Relaxed crystal structures

Rb2GaB5O10·4H2O (C2221), relaxed in r2SCAN:
{"group": "C222_1", "cell": {"a": 9.388, "b": 10.599, "c": 13.897}, "sites": [["Rb", "8c", 0.1488, 0.2364, 0.3442], ["Ga", "4a", 0.6291, 0, 0], ["H", "8c", 0.0652, 0.5011, 0.2162], ["H", "8c", 0.1184, 0.018, 0.2061], ["H", "8c", 0.1606, 0.066, 0.1066], ["H", "8c", 0.1744, 0.4309, 0.4956], ["B", "4b", 0, 0.7974, 0.25], ["B", "8c", 0.0234, 0.2818, 0.5817], ["B", "8c", 0.1743, 0.1097, 0.6319], ["O", "4a", 0.2571, 0, 0], ["O", "4b", 0, 0.4459, 0.25], ["O", "8c", 0.0077, 0.364, 0.9901], ["O", "8c", 0.0424, 0.2821, 0.8314], ["O", "8c", 0.1214, 0.1209, 0.7232], ["O", "8c", 0.1149, 0.0936, 0.1657], ["O", "8c", 0.1303, 0.1941, 0.5611], ["O", "8c", 0.2311, 0.4827, 0.1112]]}

H2O (P41212), relaxed in r2SCAN:
{"group": "P4_12_12", "cell": {"a": 6.592, "c": 6.74}, "sites": [["O", "8b", 0.1115, 0.3027, 0.2852], ["O", "4a", 0.3926, 0.3926, 0], ["H", "8b", 0.9866, 0.334, 0.2113], ["H", "8b", 0.116, 0.1538, 0.2944], ["H", "8b", 0.2978, 0.3592, 0.1082]]}

B2O3 (P61), relaxed in r2SCAN:
{"group": "P6_1", "cell": {"a": 4.53, "c": 12.133}, "sites": [["B", "6a", 0.0313, 0.3704, 0.0944], ["B", "6a", 0.3281, 0.9953, 0.0973], ["O", "6a", 0.0904, 0.6779, 0.1377], ["O", "6a", 0.685, 0.081, 0.1352], ["O", "6a", 0.2787, 0.2792, 0.1434]]}

HBO2 (P212121), relaxed in r2SCAN:
{"group": "P2_12_12_1", "cell": {"a": 4.103, "b": 4.239, "c": 6.477}, "sites": [["B", "4a", 0.0394, 0.7565, 0.616], ["O", "4a", 0.1746, 0.105, 0.0283], ["O", "4a", 0.1492, 0.5046, 0.7681], ["H", "4a", 0.3754, 0.5199, 0.8236]]}

B2O3 (P32), relaxed in r2SCAN:
{"group": "P3_2", "cell": {"a": 4.544, "c": 24.651}, "sites": [["B", "3a", 0.3417, 0.6919, 0], ["B", "3a", 0.6377, 0.3155, 0], ["B", "3a", 0.6566, 0.6782, 0.0816], ["B", "3a", 0.9832, 0.3322, 0.0803], ["B", "3a", 0.3335, 0.6754, 0.1646], ["B", "3a", 0.6635, 0.3325, 0.1646], ["B", "3a", 0.6567, 0.6776, 0.2486], ["B", "3a", 0.9836, 0.3314, 0.2487], ["O", "3a", 0.4043, 0.0009, 0.0207], ["O", "3a", -0.0047, 0.4133, 0.0195], ["O", "3a", 0.5834, 0.5902, 0.0229], ["O", "3a", 0.9058, 0.0065, 0.0927], ["O", "3a", 0.3186, 0.5843, 0.1061], ["O", "3a", 0.7413, 0.4266, 0.106], ["O", "3a", 0.41, 0.0044, 0.1752], ["O", "3a", -0.0016, 0.42, 0.19], ["O", "3a", 0.5826, 0.5882, 0.1899], ["O", "3a", 0.9183, 0.0044, 0.2597], ["O", "3a", 0.3215, 0.6055, 0.2731], ["O", "3a", 0.7239, 0.4042, 0.2734]]}

B2O3 (P3121), relaxed in HSE06:
{"group": "P3_121", "cell": {"a": 4.361, "c": 8.683}, "sites": [["B", "6c", 0.4026, 0.2202, 0.2241], ["O", "6c", 0.5919, 0.1269, 0.1292], ["O", "3a", 0.1762, 0, "1/3"]]}

B2O3 (P32), relaxed in HSE06:
{"group": "P3_2", "cell": {"a": 4.541, "c": 24.601}, "sites": [["B", "3a", 0.342, 0.6915, 0], ["B", "3a", 0.6376, 0.3155, 0.0001], ["B", "3a", 0.6545, 0.6773, 0.0816], ["B", "3a", 0.9819, 0.3329, 0.0802], ["B", "3a", 0.3333, 0.6744, 0.1646], ["B", "3a", 0.6642, 0.3333, 0.1646], ["B", "3a", 0.6545, 0.6764, 0.2486], ["B", "3a", 0.9824, 0.3322, 0.2486], ["O", "3a", 0.4062, 0.0006, 0.0207], ["O", "3a", -0.0052, 0.4155, 0.0195], ["O", "3a", 0.5806, 0.5875, 0.023], ["O", "3a", 0.9024, 0.0064, 0.0923], ["O", "3a", 0.3173, 0.5819, 0.1061], ["O", "3a", 0.7424, 0.4289, 0.1061], ["O", "3a", 0.4125, 0.0042, 0.1749], ["O", "3a", -0.0018, 0.4226, 0.1901], ["O", "3a", 0.5797, 0.5853, 0.19], ["O", "3a", 0.9146, 0.0043, 0.2594], ["O", "3a", 0.3201, 0.6032, 0.2732], ["O", "3a", 0.7248, 0.4063, 0.2735]]}

B2O3 (P1), relaxed in r2SCAN:
{"group": "P1", "cell": {"a": 4.578, "b": 4.518, "c": 32.964, "alpha": 90.1, "beta": 89.95, "gamma": 119.85}, "sites": [["B", "1a", 0.652, 0.31, 0], ["B", "1a", 0.3221, 0.6845, 0.0001], ["B", "1a", 0.9792, 0.3244, 0.0611], ["B", "1a", 0.6495, 0.6683, 0.0601], ["B", "1a", 0.3309, 0.6684, 0.1231], ["B", "1a", 0.6604, 0.3277, 0.1232], ["B", "1a", 0.6501, 0.6699, 0.186], ["B", "1a", 0.9803, 0.3279, 0.1859], ["B", "1a", 0.3301, 0.6706, 0.2486], ["B", "1a", 0.6603, 0.3285, 0.2486], ["B", "1a", 0.6502, 0.6715, 0.3113], ["B", "1a", 0.9803, 0.3293, 0.3113], ["B", "1a", 0.3302, 0.6722, 0.374], ["B", "1a", 0.6603, 0.3301, 0.374], ["B", "1a", 0.6501, 0.673, 0.4367], ["B", "1a", 0.9803, 0.3309, 0.4367], ["B", "1a", 0.3299, 0.6736, 0.4994], ["B", "1a", 0.6602, 0.3316, 0.4994], ["B", "1a", 0.6512, 0.6759, 0.5621], ["B", "1a", 0.9802, 0.3317, 0.5621], ["B", "1a", 0.346, 0.6578, 0.6254], ["B", "1a", 0.6755, 0.3633, 0.6255], ["B", "1a", 0.0179, 0.3442, 0.6864], ["B", "1a", 0.3474, 0.0191, 0.6855], ["B", "1a", 0.3376, 0.6671, 0.7485], ["B", "1a", 0.6669, 0.3387, 0.7485], ["B", "1a", 0.0169, 0.3466, 0.8113], ["B", "1a", 0.347, 0.0201, 0.8113], ["B", "1a", 0.3378, 0.668, 0.874], ["B", "1a", 0.668, 0.3418, 0.874], ["B", "1a", 0.0172, 0.3476, 0.9367], ["B", "1a", 0.3461, 0.022, 0.9367], ["O", "1a", 0.4061, 0.0015, 0.0155], ["O", "1a", 0.5811, 0.5874, 0.0145], ["O", "1a", 0.9939, 0.4123, 0.0172], ["O", "1a", 0.8978, 0.994, 0.0693], ["O", "1a", 0.7355, 0.4176, 0.0793], ["O", "1a", 0.3147, 0.5741, 0.0793], ["O", "1a", 0.4083, -0.001, 0.1313], ["O", "1a", -0.0047, 0.4156, 0.142], ["O", "1a", 0.5774, 0.5813, 0.1421], ["O", "1a", 0.9024, -0.0022, 0.1944], ["O", "1a", 0.3152, 0.5821, 0.2047], ["O", "1a", 0.7326, 0.4154, 0.2047], ["O", "1a", 0.4081, 0.0009, 0.2571], ["O", "1a", -0.0048, 0.4169, 0.2674], ["O", "1a", 0.5777, 0.5833, 0.2674], ["O", "1a", 0.9023, -0.0007, 0.3198], ["O", "1a", 0.3152, 0.5835, 0.33], ["O", "1a", 0.7327, 0.4171, 0.3301], ["O", "1a", 0.4082, 0.0024, 0.3825], ["O", "1a", -0.0047, 0.4186, 0.3927], ["O", "1a", 0.5777, 0.5849, 0.3927], ["O", "1a", 0.902, 0.0009, 0.4452], ["O", "1a", 0.3151, 0.5844, 0.4554], ["O", "1a", 0.7332, 0.4192, 0.4554], ["O", "1a", 0.4079, 0.0039, 0.5076], ["O", "1a", -0.0052, 0.4198, 0.5181], ["O", "1a", 0.5775, 0.5864, 0.5182], ["O", "1a", 0.9124, 0.0027, 0.5704], ["O", "1a", 0.3174, 0.6041, 0.5804], ["O", "1a", 0.7216, 0.4046, 0.5806], ["O", "1a", 0.5916, 0.5961, 0.6409], ["O", "1a", 0.4161, 0.0063, 0.64], ["O", "1a", 0.003, 0.4179, 0.6426], ["O", "1a", 0.0994, 0.0955, 0.6947], ["O", "1a", 0.2623, 0.6821, 0.7047], ["O", "1a", 0.6831, 0.26, 0.7047], ["O", "1a", 0.5892, 0.5914, 0.7566], ["O", "1a", 0.4199, 0.004, 0.7675], ["O", "1a", 0.0017, 0.4199, 0.7673], ["O", "1a", 0.0953, 0.0952, 0.8197], ["O", "1a", 0.2647, 0.683, 0.8301], ["O", "1a", 0.6829, 0.267, 0.8301], ["O", "1a", 0.5897, 0.5936, 0.8822], ["O", "1a", 0.4198, 0.006, 0.8928], ["O", "1a", 0.0023, 0.4214, 0.8927], ["O", "1a", 0.0853, 0.0868, 0.9449], ["O", "1a", 0.2761, 0.6801, 0.9552], ["O", "1a", 0.6808, 0.2842, 0.955]]}
